Relaxed structures: In0.5Ga0.5P/In0.1875Al0.75Ga0.0625P on GaAs(001)

Each layer is strained to the substrate's lattice, and an alloy is one quasirandom cell.

A superlattice of the two layers (Al18Ga14In16P48), relaxed in r2SCAN:
96
Lattice="7.9917 0 0 0 7.9917 0 0 0 33.2453" pbc="T T T"
Ga 4.011 4.008 0.649
Ga 7.966 4.012 0.618
Ga 4.02 7.975 0.637
In 7.968 7.981 0.671
P 1.988 3.998 1.902
P 2.117 0.005 2.016
P 5.992 4.073 1.989
P 5.873 7.902 2.105
In 2.042 2.041 3.495
In 5.957 2.03 3.5
Ga 5.952 5.95 3.453
In 2.031 5.958 3.489
P 7.871 5.991 4.828
P 0.005 1.991 4.965
P 4.111 5.884 4.951
P 3.999 2.11 5.088
Ga 4.04 4.039 6.437
In 7.955 4.034 6.427
In 7.946 7.944 6.432
In 4.034 7.954 6.434
P 2.107 4.107 7.797
P 5.889 4.001 7.914
P 1.994 7.879 7.913
P 5.99 0.005 8.031
In 2.032 2.032 9.268
Ga 5.955 2.037 9.289
Ga 2.037 5.956 9.259
Ga 5.963 5.964 9.274
P 0.003 5.882 10.525
P 7.884 2.115 10.639
P 4.001 5.994 10.636
P 4.102 1.992 10.75
Ga 4.026 4.031 11.994
Ga 7.952 4.04 12.001
Ga 4.039 7.949 12.027
In 7.96 7.956 11.984
P 2.006 4.004 13.244
P 5.973 4.111 13.369
P 2.093 7.99 13.352
P 5.911 7.872 13.477
In 2.038 2.037 14.827
In 5.958 2.029 14.826
In 2.031 5.96 14.84
Ga 5.955 5.954 14.868
P 7.898 5.893 16.231
P 0 2.097 16.303
P 4.086 5.983 16.347
P 4.001 1.998 16.421
Al 4.015 4.004 17.675
Ga 7.969 4.009 17.674
Al 4.018 7.977 17.696
In 7.971 7.975 17.678
P 2.009 4.009 18.977
P 5.978 3.996 19.03
P 5.898 0 19.139
P 2.093 7.985 19.085
Al 2.027 2.031 20.347
Al 2.025 5.966 20.34
Al 5.965 2.029 20.391
Al 5.963 5.964 20.387
P 0.012 2.096 21.635
P 0.02 5.897 21.61
P 3.984 2.009 21.744
P 3.97 5.982 21.718
Al 0.025 4.013 23.042
Al 3.976 4.011 23.051
In 0.026 7.979 23.051
Al 3.971 7.975 23.06
P 5.987 4.096 24.316
P 2.012 3.998 24.412
P 5.896 7.893 24.428
P 2.096 0.002 24.524
Al 2.031 2.032 25.792
In 5.958 2.032 25.787
Al 2.029 5.963 25.789
Al 5.962 5.959 25.783
P 0.098 2.093 27.14
P 0.001 5.898 27.055
P 3.993 5.981 27.168
P 3.892 2.005 27.255
Ga 0.023 4.013 28.511
Al 3.977 4.01 28.523
In 0.021 7.972 28.524
Al 3.974 7.974 28.534
P 5.986 3.997 29.817
P 5.897 0.001 29.926
P 2.011 4.01 29.872
P 2.096 7.984 29.981
Al 2.026 2.032 31.231
Al 5.968 2.03 31.185
Al 2.023 5.965 31.229
Al 5.967 5.963 31.181
P 7.971 2.085 32.473
P 7.978 5.911 32.452
P 4.009 5.975 32.549
P 4.021 2.014 32.569
